Relaxed structures: F-43m AlP(111)A on P21 Te2O5(100)

8 cells of AlP(111)A on 3 of Te2O5(100), with [10-1] along [001]; the film is strained by +4.9% and +2.3% in the plane and −1.5% along its normal. The learned potential PET-MAD placed the film on the substrate, for up to three pairs of terminations. DFT then relaxed up to 6 Å on each side of the interface, with the rest of the substrate held and the rest of the film rigid, and the same atoms of each slab alone.

The interface (56 Al, 120 O, 56 P and 48 Te atoms), relaxed in r2SCAN+rVV10:
280
Lattice="0 7.9026 0 -14.0423 0 0 0 0 56" pbc="T T F"
O -12.338 5.208 6.616
O -7.658 5.208 6.616
O -2.977 5.208 6.616
O -13.115 2.917 7.807
O -8.434 2.917 7.807
O -3.753 2.917 7.807
Te -12.245 4.562 8.275
Te -7.564 4.562 8.275
Te -2.884 4.562 8.275
Te -13.951 1.402 8.829
Te -9.271 1.402 8.829
Te -4.59 1.402 8.829
O -11.213 6.149 8.832
O -6.532 6.149 8.832
O -1.852 6.149 8.832
O -12.262 0.601 8.995
O -7.582 0.601 8.995
O -2.901 0.601 8.995
O -10.952 3.527 9.298
O -6.271 3.527 9.298
O -1.591 3.527 9.298
O -13.393 5.089 9.736
O -8.712 5.089 9.736
O -4.031 5.089 9.736
O -9.945 0.105 10.37
O -5.264 0.105 10.37
O -0.583 0.105 10.37
O -13.556 2.457 10.41
O -8.875 2.457 10.41
O -4.194 2.457 10.41
Te -11.617 7.148 10.414
Te -6.937 7.148 10.414
Te -2.256 7.148 10.414
Te -9.877 3.996 10.928
Te -5.196 3.996 10.928
Te -0.515 3.996 10.928
O -10.739 5.565 11.44
O -6.058 5.565 11.44
O -1.377 5.565 11.44
O -10.989 2.798 11.969
O -6.308 2.798 11.969
O -1.627 2.798 11.969
O -13.309 4.26 12.361
O -8.628 4.26 12.361
O -3.948 4.26 12.361
O -13.058 1.481 13.002
O -8.377 1.481 13.002
O -3.696 1.481 13.002
Te -12.207 3.074 13.441
Te -7.526 3.074 13.441
Te -2.845 3.074 13.441
O -11.264 4.661 13.942
O -6.583 4.661 13.942
O -1.902 4.661 13.942
Te -14.033 7.883 14.026
Te -9.352 7.883 14.026
Te -4.672 7.883 14.026
O -12.39 6.994 14.112
O -7.709 6.994 14.112
O -3.029 6.994 14.112
O -10.978 2.071 14.582
O -6.297 2.071 14.582
O -1.616 2.071 14.582
O -13.318 3.552 14.971
O -8.637 3.552 14.971
O -3.957 3.552 14.971
O -10.05 6.532 15.442
O -5.369 6.532 15.442
O -0.688 6.532 15.442
Te -11.693 5.642 15.528
Te -7.012 5.642 15.528
Te -2.331 5.642 15.528
O -13.604 0.962 15.611
O -8.923 0.962 15.611
O -4.242 0.962 15.611
Te -9.866 2.549 16.113
Te -5.185 2.549 16.113
Te -0.505 2.549 16.113
O -10.717 4.142 16.552
O -6.036 4.142 16.552
O -1.356 4.142 16.552
O -10.992 1.407 17.178
O -6.311 1.407 17.178
O -1.63 1.407 17.178
O -13.332 2.811 17.559
O -8.651 2.811 17.559
O -3.97 2.811 17.559
O -13.058 0.075 18.186
O -8.377 0.075 18.186
O -3.696 0.075 18.186
Te -12.207 1.668 18.624
Te -7.526 1.668 18.624
Te -2.845 1.668 18.624
O -11.264 3.255 19.126
O -6.583 3.255 19.126
O -1.902 3.255 19.126
Te -14.033 6.478 19.209
Te -9.352 6.478 19.209
Te -4.672 6.478 19.209
O -12.39 5.588 19.295
O -7.709 5.588 19.295
O -3.029 5.588 19.295
O -10.978 0.666 19.766
O -6.297 0.666 19.766
O -1.616 0.666 19.766
O -13.318 2.146 20.155
O -8.637 2.146 20.155
O -3.957 2.146 20.155
O -10.05 5.126 20.626
O -5.369 5.126 20.626
O -0.688 5.126 20.626
Te -11.693 4.237 20.711
Te -7.012 4.237 20.711
Te -2.331 4.237 20.711
O -13.604 7.459 20.795
O -8.923 7.459 20.795
O -4.242 7.459 20.795
Te -9.866 1.143 21.296
Te -5.185 1.143 21.296
Te -0.505 1.143 21.296
O -10.717 2.736 21.735
O -6.036 2.736 21.735
O -1.356 2.736 21.735
O -10.989 7.859 22.272
O -1.571 7.881 22.436
O -6.305 0.076 22.482
O -13.328 1.431 22.715
O -3.895 1.434 22.665
O -8.693 1.452 22.839
O -8.57 6.72 23.306
O -3.732 6.628 23.376
O -12.871 6.579 23.485
Te -2.851 0.304 23.832
Te -12.144 0.372 23.808
Te -7.582 0.301 23.926
O -7.808 4.138 24.009
Te -9.398 5.092 24.054
O -3.495 4.166 24.232
O -1.881 1.919 24.335
Te -0.168 5.134 24.282
Te -5.081 5.411 24.328
O -12.702 3.901 24.378
O -6.614 1.799 24.702
O -6.498 6.994 24.949
O -10.209 3.14 25.033
O -1.642 7.064 25.019
O -3.995 0.872 25.228
O -13.625 0.895 25.363
O -8.69 0.609 25.543
Te -2.792 3.046 25.58
O -1.156 4.012 25.693
O -5.718 4.076 25.77
O -9.122 5.657 25.816
Te -11.824 3.008 25.852
O -13.596 5.892 25.881
Te -7.326 3.141 25.954
O -4.373 6.18 25.985
O -11.255 7.553 26.009
Te -0.378 7.556 26.466
Te -5.255 7.763 26.725
O -11.522 4.613 26.929
Te -9.652 7.447 26.868
O -2.065 0.857 27.13
O -6.57 2.626 27.755
O -10.027 1.202 27.982
P -3.048 0.094 28.082
O -6.113 6.684 28.115
O -2.527 6.498 28.331
P -12.006 4.901 28.426
O -12.811 6.27 28.419
Al -6.49 2.991 29.459
Al -9.879 1.173 29.725
Al -2.842 5.507 29.833
Al -6.452 6.951 29.794
Al -13.281 3.292 29.941
Al -10.117 5.085 30.031
Al -13.293 7.005 29.993
Al -2.979 1.222 30.136
P -4.109 3.328 30.338
P -0.501 1.195 30.428
P -7.691 4.971 30.404
P -7.58 1.083 30.484
P -0.602 5.145 30.683
P -11.032 7.179 30.743
P -11.05 3.014 30.767
P -4.224 7.159 30.827
Al -4.119 3.191 32.814
Al -7.64 5.046 32.845
Al -7.597 1.122 32.881
Al -0.563 1.166 32.888
Al -0.608 5.098 33.032
Al -11.091 3.079 33.085
Al -11.074 7.093 33.064
Al -4.146 7.084 33.123
P -12.327 1.133 33.738
P -5.292 1.216 33.687
P -8.764 3.087 33.704
P -1.803 3.109 33.664
P -12.298 5.093 33.711
P -5.334 5.08 33.695
P -8.746 7.045 33.694
P -1.773 7.105 33.703
Al -12.327 1.145 36.072
Al -5.306 1.145 36.072
Al -8.817 3.121 36.072
Al -1.796 3.121 36.072
Al -12.327 5.096 36.072
Al -5.306 5.096 36.072
Al -8.817 7.072 36.072
Al -1.796 7.072 36.072
P -9.999 1.146 36.809
P -2.978 1.146 36.809
P -13.509 3.121 36.809
P -6.488 3.121 36.809
P -9.999 5.097 36.809
P -2.978 5.097 36.809
P -13.509 7.072 36.809
P -6.488 7.072 36.809
Al -9.987 1.145 39.179
Al -2.966 1.145 39.179
Al -13.497 3.121 39.179
Al -6.476 3.121 39.179
Al -9.987 5.096 39.179
Al -2.966 5.096 39.179
Al -13.497 7.072 39.179
Al -6.476 7.072 39.179
P -7.658 1.146 39.916
P -0.637 1.146 39.916
P -11.169 3.121 39.916
P -4.148 3.121 39.916
P -7.658 5.097 39.916
P -0.637 5.097 39.916
P -11.169 7.072 39.916
P -4.148 7.072 39.916
Al -7.646 1.145 42.287
Al -0.625 1.145 42.287
Al -11.157 3.121 42.287
Al -4.136 3.121 42.287
Al -7.646 5.096 42.287
Al -0.625 5.096 42.287
Al -11.157 7.072 42.287
Al -4.136 7.072 42.287
P -12.339 1.146 43.023
P -5.318 1.146 43.023
P -8.829 3.121 43.023
P -1.807 3.121 43.023
P -12.339 5.097 43.023
P -5.318 5.097 43.023
P -8.829 7.072 43.023
P -1.807 7.072 43.023
Al -12.365 1.133 45.404
Al -5.345 1.169 45.403
Al -8.824 3.126 45.401
Al -1.824 3.127 45.389
Al -12.367 5.121 45.403
Al -5.344 5.085 45.404
Al -8.845 7.078 45.389
Al -1.803 7.077 45.401
P -3.023 1.126 46.133
P -10.044 1.177 46.137
P -13.515 3.127 46.138
P -6.522 3.129 46.106
P -10.044 5.077 46.133
P -3.023 5.128 46.137
P -13.544 7.08 46.106
P -6.494 7.079 46.138
Al -9.788 0.724 48.446
Al -2.769 1.587 48.442
Al -0.048 3.133 48.44
Al -2.767 4.676 48.446
Al -9.791 5.538 48.442
Al -7.069 7.084 48.44
Al -6.541 3.132 48.484
Al -13.562 7.084 48.484
P -0.691 1.121 49.375
P -7.712 1.191 49.38
P -4.237 3.131 49.362
P -7.712 5.072 49.375
P -0.691 5.143 49.38
P -11.258 7.083 49.362

The strained slab of F-43m AlP(111)A alone (56 Al and 56 P atoms), relaxed in r2SCAN+rVV10:
112
Lattice="0 7.9026 0 -14.0423 0 0 0 0 34.56" pbc="T T F"
P -1.725 3.126 6.75
P -8.747 7.078 6.748
Al -9.754 0.904 8.163
Al -2.732 1.397 8.165
Al -13.748 3.126 8.158
Al -2.733 4.855 8.164
Al -9.754 5.348 8.163
Al -6.728 7.077 8.155
P -11.081 3.127 8.577
P -4.061 7.078 8.577
Al -6.376 3.125 9.028
Al -13.397 7.077 9.03
P -0.546 1.122 9.148
P -7.567 1.178 9.146
P -4.085 3.126 9.138
P -7.567 5.074 9.146
P -0.546 5.13 9.147
P -11.106 7.077 9.138
Al -11.091 3.126 11.114
Al -4.07 7.077 11.114
Al -0.548 1.134 11.496
Al -7.57 1.165 11.494
Al -4.082 3.126 11.49
Al -7.569 5.085 11.495
Al -0.548 5.117 11.495
Al -11.104 7.078 11.49
P -5.229 1.105 12.125
P -12.249 1.197 12.126
P -8.818 3.125 12.126
P -12.249 5.057 12.125
P -5.229 5.147 12.125
P -1.797 7.077 12.126
P -1.743 3.126 12.158
P -8.765 7.077 12.159
Al -12.29 1.152 14.508
Al -5.269 1.152 14.508
Al -8.779 3.127 14.508
Al -1.758 3.127 14.508
Al -12.29 5.103 14.508
Al -5.269 5.103 14.508
Al -8.779 7.079 14.508
Al -1.758 7.079 14.508
P -9.961 1.152 15.244
P -2.94 1.152 15.244
P -13.472 3.128 15.244
P -6.451 3.128 15.244
P -9.961 5.103 15.244
P -2.94 5.103 15.244
P -13.472 7.079 15.244
P -6.451 7.079 15.244
Al -9.949 1.152 17.615
Al -2.928 1.152 17.615
Al -13.46 3.127 17.615
Al -6.439 3.127 17.615
Al -9.949 5.103 17.615
Al -2.928 5.103 17.615
Al -13.46 7.079 17.615
Al -6.439 7.079 17.615
P -7.621 1.152 18.351
P -0.6 1.152 18.351
P -11.132 3.128 18.351
P -4.11 3.128 18.351
P -7.621 5.103 18.351
P -0.6 5.103 18.351
P -11.132 7.079 18.351
P -4.11 7.079 18.351
Al -7.609 1.152 20.722
Al -0.588 1.152 20.722
Al -11.12 3.127 20.722
Al -4.098 3.127 20.722
Al -7.609 5.103 20.722
Al -0.588 5.103 20.722
Al -11.12 7.079 20.722
Al -4.098 7.079 20.722
P -12.302 1.152 21.458
P -5.281 1.152 21.458
P -8.791 3.128 21.458
P -1.77 3.128 21.458
P -12.302 5.103 21.458
P -5.281 5.103 21.458
P -8.791 7.079 21.458
P -1.77 7.079 21.458
Al -12.328 1.14 23.839
Al -5.308 1.176 23.838
Al -8.787 3.133 23.837
Al -1.787 3.134 23.824
Al -12.329 5.127 23.838
Al -5.306 5.091 23.839
Al -8.808 7.085 23.824
Al -1.765 7.084 23.837
P -6.485 3.136 24.542
P -13.506 7.087 24.542
P -2.986 1.132 24.568
P -10.007 1.183 24.572
P -13.478 3.134 24.574
P -10.007 5.083 24.568
P -2.986 5.134 24.572
P -6.456 7.085 24.574
Al -9.751 0.731 26.881
Al -2.732 1.593 26.877
Al -6.504 3.139 26.92
Al -0.01 3.14 26.875
Al -2.729 4.682 26.881
Al -9.753 5.545 26.877
Al -13.525 7.09 26.92
Al -7.032 7.091 26.875
P -0.654 1.128 27.81
P -7.675 1.198 27.815
P -4.2 3.138 27.797
P -7.675 5.079 27.81
P -0.654 5.149 27.815
P -11.221 7.089 27.797

The interface (56 Al, 120 O, 56 P and 48 Te atoms), relaxed in r2SCAN+rVV10:
280
Lattice="0 7.9026 0 -14.0423 0 0 0 0 56" pbc="T T F"
O -11.747 4.751 6.649
O -7.066 4.751 6.649
O -2.385 4.751 6.649
O -13.232 2.86 7.911
O -8.551 2.86 7.911
O -3.87 2.86 7.911
Te -12.197 4.409 8.34
Te -7.516 4.409 8.34
Te -2.836 4.409 8.34
Te -9.422 1.364 8.946
Te -4.742 1.364 8.946
Te -0.061 1.364 8.946
O -11.296 6.081 8.882
O -6.616 6.081 8.882
O -1.935 6.081 8.882
O -12.449 0.471 9.05
O -7.768 0.471 9.05
O -3.087 0.471 9.05
O -11.009 3.404 9.476
O -6.329 3.404 9.476
O -1.648 3.404 9.476
O -13.425 5 9.756
O -8.745 5 9.756
O -4.064 5 9.756
O -10.131 0.094 10.475
O -5.451 0.094 10.475
O -0.77 0.094 10.475
O -13.584 2.379 10.523
O -8.903 2.379 10.523
O -4.222 2.379 10.523
Te -11.758 7.048 10.472
Te -7.077 7.048 10.472
Te -2.396 7.048 10.472
Te -9.872 3.946 11.032
Te -5.192 3.946 11.032
Te -0.511 3.946 11.032
O -10.744 5.524 11.493
O -6.063 5.524 11.493
O -1.383 5.524 11.493
O -10.964 2.778 12.119
O -6.283 2.778 12.119
O -1.602 2.778 12.119
O -13.286 4.254 12.44
O -8.606 4.254 12.44
O -3.925 4.254 12.44
O -13.058 1.481 13.118
O -8.377 1.481 13.118
O -3.696 1.481 13.118
Te -12.207 3.074 13.557
Te -7.526 3.074 13.557
Te -2.845 3.074 13.557
O -11.264 4.661 14.058
O -6.583 4.661 14.058
O -1.902 4.661 14.058
Te -14.033 7.883 14.142
Te -9.352 7.883 14.142
Te -4.672 7.883 14.142
O -12.39 6.994 14.227
O -7.709 6.994 14.227
O -3.029 6.994 14.227
O -10.978 2.071 14.698
O -6.297 2.071 14.698
O -1.616 2.071 14.698
O -13.318 3.552 15.088
O -8.637 3.552 15.088
O -3.957 3.552 15.088
Te -11.693 5.642 15.644
Te -7.012 5.642 15.644
Te -2.331 5.642 15.644
O -10.05 6.532 15.558
O -5.369 6.532 15.558
O -0.688 6.532 15.558
O -13.604 0.962 15.727
O -8.923 0.962 15.727
O -4.242 0.962 15.727
Te -9.866 2.549 16.229
Te -5.185 2.549 16.229
Te -0.505 2.549 16.229
O -10.717 4.142 16.668
O -6.036 4.142 16.668
O -1.356 4.142 16.668
O -10.992 1.407 17.294
O -6.311 1.407 17.294
O -1.63 1.407 17.294
O -13.332 2.811 17.675
O -8.651 2.811 17.675
O -3.97 2.811 17.675
O -13.058 0.075 18.302
O -8.377 0.075 18.302
O -3.696 0.075 18.302
Te -12.207 1.668 18.74
Te -7.526 1.668 18.74
Te -2.845 1.668 18.74
O -11.264 3.255 19.242
O -6.583 3.255 19.242
O -1.902 3.255 19.242
Te -14.033 6.478 19.326
Te -9.352 6.478 19.326
Te -4.672 6.478 19.326
O -12.39 5.588 19.411
O -7.709 5.588 19.411
O -3.029 5.588 19.411
O -10.978 0.666 19.882
O -6.297 0.666 19.882
O -1.616 0.666 19.882
O -13.318 2.146 20.271
O -8.637 2.146 20.271
O -3.957 2.146 20.271
O -10.05 5.126 20.742
O -5.369 5.126 20.742
O -0.688 5.126 20.742
Te -11.693 4.237 20.827
Te -7.012 4.237 20.827
Te -2.331 4.237 20.827
O -13.604 7.459 20.911
O -8.923 7.459 20.911
O -4.242 7.459 20.911
Te -9.866 1.143 21.412
Te -5.185 1.143 21.412
Te -0.505 1.143 21.412
O -10.717 2.736 21.851
O -6.036 2.736 21.851
O -1.356 2.736 21.851
O -6.279 7.781 22.382
O -11 0.039 22.493
O -1.705 7.895 22.51
O -8.625 1.344 22.869
O -13.366 1.407 22.933
O -4.043 1.39 22.864
O -3.663 5.972 23.337
O -8.424 6.465 23.359
O -13.071 6.638 23.475
Te -7.482 0.106 23.835
Te -3.022 7.858 23.898
Te -12.151 0.284 24.003
Te -4.486 4.524 24.29
Te -0.016 5.102 24.349
O -12.318 4.263 24.446
O -2.848 3.603 24.538
O -11.259 1.917 24.603
Te -9.657 5.425 24.623
O -8.265 4 24.687
O -1.618 6.685 24.849
O -6.186 6.067 24.942
O -10.909 7.255 25.097
O -1.637 1.297 25.211
O -6.267 2.412 25.364
O -13.229 0.65 25.605
O -8.864 1.234 25.715
O -0.372 3.563 25.669
Te -11.924 3.114 25.962
O -13.651 5.965 26.046
O -8.76 6.344 26.06
Te -7.805 2.895 26.183
O -10.408 4.201 26.222
O -4.251 5.099 26.204
Te -2.035 2.851 26.311
Te -0.713 7.612 26.303
O -3.809 1.424 26.499
Te -5.772 6.183 26.759
Te -9.636 0.067 27.054
O -0.91 1.873 27.749
O -10.364 1.906 27.833
O -6.569 4.747 27.77
P -4.159 1.085 27.941
O -7.966 0.044 27.971
O -5.695 0.957 28.065
O -3.609 7.483 28.168
O -13.388 7.722 28.431
P -12.619 6.371 28.837
Al -0.255 1.171 29.197
Al -6.936 0.582 29.351
Al -10.418 2.363 29.519
Al -6.813 4.614 29.566
Al -3.531 2.464 29.843
Al -3.451 6.757 29.797
Al -13.881 4.562 29.926
Al -10.407 6.403 30.039
P -12.747 2.539 30.34
P -9.171 4.407 30.254
P -2.274 4.618 30.264
P -5.781 6.593 30.438
P -9.267 0.54 30.546
P -5.86 2.616 30.473
P -2.148 0.666 30.631
P -12.515 6.116 30.992
Al -9.255 4.539 32.724
Al -2.291 4.613 32.742
Al -12.807 2.634 32.768
Al -5.806 2.64 32.823
Al -5.792 6.585 32.811
Al -9.282 0.606 32.876
Al -2.232 0.693 32.946
Al -12.818 6.625 33.196
P -11.608 0.708 33.624
P -4.593 0.661 33.578
P -8.111 2.598 33.59
P -1.063 2.689 33.576
P -11.579 4.568 33.597
P -4.589 4.612 33.56
P -8.108 6.52 33.575
P -1.126 6.569 33.621
Al -11.588 0.643 35.964
Al -4.567 0.643 35.964
Al -8.077 2.619 35.964
Al -1.056 2.619 35.964
Al -11.588 4.595 35.964
Al -4.567 4.595 35.964
Al -8.077 6.57 35.964
Al -1.056 6.57 35.964
P -13.916 0.644 36.7
P -6.895 0.644 36.7
P -10.406 2.62 36.7
P -3.385 2.62 36.7
P -13.916 4.595 36.7
P -6.895 4.595 36.7
P -10.406 6.571 36.7
P -3.385 6.571 36.7
Al -13.928 0.643 39.071
Al -6.907 0.643 39.071
Al -10.418 2.619 39.071
Al -3.397 2.619 39.071
Al -13.928 4.595 39.071
Al -6.907 4.595 39.071
Al -10.418 6.57 39.071
Al -3.397 6.57 39.071
P -9.236 0.644 39.807
P -2.214 0.644 39.807
P -12.746 2.62 39.807
P -5.725 2.62 39.807
P -9.236 4.595 39.807
P -2.214 4.595 39.807
P -12.746 6.571 39.807
P -5.725 6.571 39.807
Al -9.248 0.643 42.178
Al -2.226 0.643 42.178
Al -12.758 2.619 42.178
Al -5.737 2.619 42.178
Al -9.248 4.595 42.178
Al -2.226 4.595 42.178
Al -12.758 6.57 42.178
Al -5.737 6.57 42.178
P -11.576 0.644 42.914
P -4.555 0.644 42.914
P -8.065 2.62 42.914
P -1.044 2.62 42.914
P -11.576 4.595 42.914
P -4.555 4.595 42.914
P -8.065 6.571 42.914
P -1.044 6.571 42.914
Al -11.559 0.65 45.28
Al -4.559 0.649 45.293
Al -8.04 2.607 45.295
Al -1.017 2.643 45.294
Al -11.58 4.6 45.293
Al -4.538 4.601 45.28
Al -8.038 6.595 45.294
Al -1.018 6.559 45.295
P -13.911 0.65 46.03
P -6.861 0.652 45.998
P -3.339 2.6 46.024
P -10.36 2.651 46.028
P -13.882 4.603 45.998
P -6.889 4.601 46.03
P -10.36 6.551 46.024
P -3.339 6.602 46.028
Al -13.336 0.656 48.331
Al -10.616 2.198 48.337
Al -3.593 3.061 48.333
Al -6.314 4.607 48.331
Al -3.595 6.149 48.337
Al -10.614 7.012 48.333
Al -6.843 0.655 48.376
Al -13.864 4.606 48.376
P -9.146 0.654 49.253
P -5.671 2.595 49.266
P -12.692 2.665 49.271
P -2.125 4.605 49.253
P -12.692 6.546 49.266
P -5.671 6.617 49.271

The interface (56 Al, 120 O, 56 P and 48 Te atoms), relaxed in r2SCAN+rVV10:
280
Lattice="0 7.9026 0 -14.0423 0 0 0 0 56" pbc="T T F"
O -12.338 5.208 6.739
O -7.658 5.208 6.739
O -2.977 5.208 6.739
O -13.115 2.917 7.93
O -8.434 2.917 7.93
O -3.753 2.917 7.93
Te -12.245 4.562 8.397
Te -7.564 4.562 8.397
Te -2.884 4.562 8.397
Te -13.951 1.402 8.952
Te -9.271 1.402 8.952
Te -4.59 1.402 8.952
O -11.213 6.149 8.954
O -6.532 6.149 8.954
O -1.852 6.149 8.954
O -12.262 0.601 9.118
O -7.582 0.601 9.118
O -2.901 0.601 9.118
O -10.952 3.527 9.421
O -6.271 3.527 9.421
O -1.591 3.527 9.421
O -13.393 5.089 9.859
O -8.712 5.089 9.859
O -4.031 5.089 9.859
O -9.945 0.105 10.492
O -5.264 0.105 10.492
O -0.583 0.105 10.492
O -13.556 2.457 10.533
O -8.875 2.457 10.533
O -4.194 2.457 10.533
Te -11.617 7.148 10.536
Te -6.937 7.148 10.536
Te -2.256 7.148 10.536
Te -9.877 3.996 11.051
Te -5.196 3.996 11.051
Te -0.515 3.996 11.051
O -10.739 5.565 11.563
O -6.058 5.565 11.563
O -1.377 5.565 11.563
O -10.989 2.798 12.091
O -6.308 2.798 12.091
O -1.627 2.798 12.091
O -13.309 4.26 12.484
O -8.628 4.26 12.484
O -3.948 4.26 12.484
O -13.058 1.481 13.125
O -8.377 1.481 13.125
O -3.696 1.481 13.125
Te -12.207 3.074 13.564
Te -7.526 3.074 13.564
Te -2.845 3.074 13.564
O -11.264 4.661 14.065
O -6.583 4.661 14.065
O -1.902 4.661 14.065
Te -14.033 7.883 14.149
Te -9.352 7.883 14.149
Te -4.672 7.883 14.149
O -12.39 6.994 14.234
O -7.709 6.994 14.234
O -3.029 6.994 14.234
O -10.978 2.071 14.705
O -6.297 2.071 14.705
O -1.616 2.071 14.705
O -13.318 3.552 15.094
O -8.637 3.552 15.094
O -3.957 3.552 15.094
O -10.05 6.532 15.565
O -5.369 6.532 15.565
O -0.688 6.532 15.565
O -13.604 0.962 15.734
O -8.923 0.962 15.734
O -4.242 0.962 15.734
Te -11.693 5.642 15.651
Te -7.012 5.642 15.651
Te -2.331 5.642 15.651
Te -9.866 2.549 16.236
Te -5.185 2.549 16.236
Te -0.505 2.549 16.236
O -10.717 4.142 16.675
O -6.036 4.142 16.675
O -1.356 4.142 16.675
O -10.992 1.407 17.301
O -6.311 1.407 17.301
O -1.63 1.407 17.301
O -13.332 2.811 17.682
O -8.651 2.811 17.682
O -3.97 2.811 17.682
O -13.058 0.075 18.308
O -8.377 0.075 18.308
O -3.696 0.075 18.308
Te -12.207 1.668 18.747
Te -7.526 1.668 18.747
Te -2.845 1.668 18.747
O -11.264 3.255 19.249
O -6.583 3.255 19.249
O -1.902 3.255 19.249
Te -14.033 6.478 19.332
Te -9.352 6.478 19.332
Te -4.672 6.478 19.332
O -12.39 5.588 19.418
O -7.709 5.588 19.418
O -3.029 5.588 19.418
O -10.978 0.666 19.889
O -6.297 0.666 19.889
O -1.616 0.666 19.889
O -13.318 2.146 20.278
O -8.637 2.146 20.278
O -3.957 2.146 20.278
O -10.05 5.126 20.749
O -5.369 5.126 20.749
O -0.688 5.126 20.749
Te -11.693 4.237 20.834
Te -7.012 4.237 20.834
Te -2.331 4.237 20.834
O -13.604 7.459 20.918
O -8.923 7.459 20.918
O -4.242 7.459 20.918
Te -9.866 1.143 21.419
Te -5.185 1.143 21.419
Te -0.505 1.143 21.419
O -10.717 2.736 21.858
O -6.036 2.736 21.858
O -1.356 2.736 21.858
O -10.988 7.891 22.46
O -1.597 7.864 22.511
O -6.275 0.022 22.569
O -3.927 1.412 22.833
O -13.33 1.425 22.862
O -8.647 1.397 22.878
O -13.045 6.58 23.333
O -3.707 6.534 23.478
O -8.277 6.547 23.577
Te -12.221 0.243 23.888
Te -2.871 0.232 23.92
Te -7.523 0.299 24.026
O -12.624 4.029 24.11
Te -0.122 5.091 24.194
O -3.319 3.945 24.364
O -11.3 1.797 24.503
O -1.836 1.764 24.459
O -7.914 4.034 24.529
Te -9.466 5.098 24.475
Te -4.841 5.072 24.5
O -6.501 1.861 24.561
O -10.958 7.161 24.989
O -1.721 7.103 25.162
O -6.247 7.196 25.223
O -13.367 0.64 25.44
O -3.947 0.767 25.442
O -8.591 0.748 25.533
O -0.897 3.872 25.68
Te -12.018 2.97 25.848
O -13.581 5.892 25.817
Te -2.461 2.899 25.865
O -10.349 3.81 25.854
Te -7.196 2.871 26.037
O -5.609 3.888 25.997
O -9.039 5.941 26.136
O -4.169 5.904 26.068
Te -0.451 7.459 26.566
Te -10.109 7.48 26.705
Te -5.056 7.579 26.702
O -11.345 1.586 27.223
O -1.127 1.572 27.172
O -5.921 1.554 27.312
O -11.604 6.454 27.376
O -6.615 6.346 27.806
O -1.992 5.539 28.49
Al -0.754 2.103 28.827
Al -11.601 1.718 28.979
Al -5.367 1.984 29.006
Al -12.068 6.072 28.997
Al -7.691 7.219 28.975
Al -5.472 5.553 29.07
P -12.915 3.727 29.491
P -3.029 5.081 29.514
P -13.311 0.183 29.686
P -2.964 2.689 29.666
P -9.488 0.925 29.832
P -6.71 3.728 29.775
P -9.787 6.576 29.927
P -5.741 7.772 30.088
Al -13.138 3.842 31.934
Al -2.689 5.755 31.947
Al -2.742 2.022 32.027
Al -9.625 1.747 32.117
Al -6.242 3.843 32.057
Al -13.294 7.883 32.06
Al -9.676 5.899 32.213
Al -6.09 7.826 32.344
P -10.817 3.819 32.745
P -0.34 5.812 32.724
P -0.392 1.967 32.788
P -3.727 7.824 32.825
P -7.351 1.876 32.889
P -3.938 3.905 32.86
P -7.354 5.842 32.867
P -10.971 7.816 32.883
Al -7.377 1.9 35.201
Al -0.356 1.9 35.201
Al -10.888 3.876 35.201
Al -3.867 3.876 35.201
Al -7.377 5.851 35.201
Al -0.356 5.851 35.201
Al -10.888 7.827 35.201
Al -3.867 7.827 35.201
P -12.07 1.9 35.938
P -5.049 1.9 35.938
P -8.559 3.876 35.938
P -1.538 3.876 35.938
P -12.07 5.852 35.938
P -5.049 5.852 35.938
P -8.559 7.827 35.938
P -1.538 7.827 35.938
Al -12.058 1.9 38.309
Al -5.037 1.9 38.309
Al -8.547 3.876 38.309
Al -1.526 3.876 38.309
Al -12.058 5.851 38.309
Al -5.037 5.851 38.309
Al -8.547 7.827 38.309
Al -1.526 7.827 38.309
P -9.729 1.9 39.045
P -2.708 1.9 39.045
P -13.24 3.876 39.045
P -6.219 3.876 39.045
P -9.729 5.852 39.045
P -2.708 5.852 39.045
P -13.24 7.827 39.045
P -6.219 7.827 39.045
Al -9.717 1.9 41.416
Al -2.696 1.9 41.416
Al -13.228 3.876 41.416
Al -6.207 3.876 41.416
Al -9.717 5.851 41.416
Al -2.696 5.851 41.416
Al -13.228 7.827 41.416
Al -6.207 7.827 41.416
P -7.389 1.9 42.152
P -0.368 1.9 42.152
P -10.9 3.876 42.152
P -3.878 3.876 42.152
P -7.389 5.852 42.152
P -0.368 5.852 42.152
P -10.9 7.827 42.152
P -3.878 7.827 42.152
Al -7.377 1.9 44.523
Al -0.356 1.9 44.523
Al -10.888 3.876 44.523
Al -3.867 3.876 44.523
Al -7.377 5.851 44.523
Al -0.356 5.851 44.523
Al -10.888 7.827 44.523
Al -3.867 7.827 44.523
P -12.059 1.897 45.173
P -8.557 3.847 45.185
P -1.535 3.899 45.173
P -5.038 5.848 45.173
P -1.536 7.799 45.185
P -8.556 7.851 45.173
P -5.055 1.881 45.394
P -12.076 5.833 45.394
Al -8.714 0.083 47.506
Al -11.946 1.918 47.541
Al -1.693 4.034 47.506
Al -4.925 5.87 47.541
Al -8.694 3.718 47.556
Al -1.673 7.669 47.556
Al -5.117 1.941 47.862
Al -12.138 5.892 47.862
P -2.635 1.911 48.326
P -13.349 3.797 48.309
P -9.657 5.862 48.326
P -6.327 7.748 48.309
P -13.347 0.06 48.419
P -6.326 4.011 48.419
P -9.796 1.894 48.513
P -2.775 5.846 48.513
Al -0.481 1.973 49.193
Al -7.502 5.924 49.193
